Relaxed crystal structures

Sr3PbS4 (Pmmm), relaxed in HSE06:
{"group": "Pmmm", "cell": {"a": 4.261, "b": 5.996, "c": 8.529}, "sites": [["Sr", "1a", 0, 0, 0], ["Sr", "2t", 0.5, 0.5, 0.2513], ["Pb", "1c", 0, 0, 0.5], ["S", "1e", 0, 0.5, 0], ["S", "1g", 0, 0.5, 0.5], ["S", "2s", 0.5, 0, 0.2487]]}

Li3TaS4 (Pmmm), relaxed in PBE:
{"group": "Pmmm", "cell": {"a": 3.534, "b": 4.833, "c": 8.291}, "sites": [["Li", "1a", 0, 0, 0], ["Li", "2t", 0.5, 0.5, 0.1988], ["Ta", "1c", 0, 0, 0.5], ["S", "1e", 0, 0.5, 0], ["S", "1g", 0, 0.5, 0.5], ["S", "2s", 0.5, 0, 0.2908]]}

Tl3TaS4 (I-43m), relaxed in HSE06:
{"group": "I-43m", "cell": {"a": 7.804}, "sites": [["Ta", "2a", 0, 0, 0], ["Tl", "6b", 0, 0.5, 0.5], ["S", "8c", 0.1682, 0.1682, 0.1682]]}

Na3SbS4 (I-43m), relaxed in HSE06:
{"group": "I-43m", "cell": {"a": 7.208}, "sites": [["Sb", "2a", 0, 0, 0], ["Na", "6b", 0, 0.5, 0.5], ["S", "8c", 0.1871, 0.1871, 0.1871]]}

Sr3PbS4 (Pm-3m), relaxed in HSE06:
{"group": "Pm-3m", "cell": {"a": 6.008}, "sites": [["Pb", "1a", 0, 0, 0], ["Sr", "3c", 0, 0.5, 0.5], ["S", "3d", 0.5, 0, 0], ["S", "1b", 0.5, 0.5, 0.5]]}

Ba3PbS4 (Pm-3m), relaxed in HSE06:
{"group": "Pm-3m", "cell": {"a": 6.299}, "sites": [["Pb", "1a", 0, 0, 0], ["Ba", "3c", 0, 0.5, 0.5], ["S", "3d", 0.5, 0, 0], ["S", "1b", 0.5, 0.5, 0.5]]}

Ca3PbS4 (Pmmm), relaxed in HSE06:
{"group": "Pmmm", "cell": {"a": 4.076, "b": 5.788, "c": 8.191}, "sites": [["Ca", "1a", 0, 0, 0], ["Ca", "2t", 0.5, 0.5, 0.2473], ["Pb", "1c", 0, 0, 0.5], ["S", "1e", 0, 0.5, 0], ["S", "1g", 0, 0.5, 0.5], ["S", "2s", 0.5, 0, 0.2386]]}

Ca3PbS4 (Cmmm), relaxed in HSE06:
{"group": "Cmmm", "cell": {"a": 11.563, "b": 8.19, "c": 4.079}, "sites": [["Pb", "2a", 0, 0, 0], ["Ca", "2b", 0.5, 0, 0], ["Ca", "4f", 0.25, 0.25, 0.5], ["S", "4g", 0.2547, 0, 0], ["S", "4j", 0, 0.2603, 0.5]]}

Ca3PbS4 (R-3m), relaxed in HSE06:
{"group": "R-3m", "cell": {"a": 4.072, "c": 40.217}, "sites": [["Pb", "3a", 0, 0, 0], ["Ca", "3b", 0, 0, 0.5], ["Ca", "6c", 0, 0, 0.2479], ["S", "6c", 0, 0, 0.3787], ["S", "6c", 0, 0, 0.1261]]}

Ca3SnS4 (Pmmm), relaxed in HSE06:
{"group": "Pmmm", "cell": {"a": 4.056, "b": 5.745, "c": 8.144}, "sites": [["Ca", "1a", 0, 0, 0], ["Ca", "2t", 0.5, 0.5, 0.2487], ["Sn", "1c", 0, 0, 0.5], ["S", "1e", 0, 0.5, 0], ["S", "1g", 0, 0.5, 0.5], ["S", "2s", 0.5, 0, 0.2433]]}
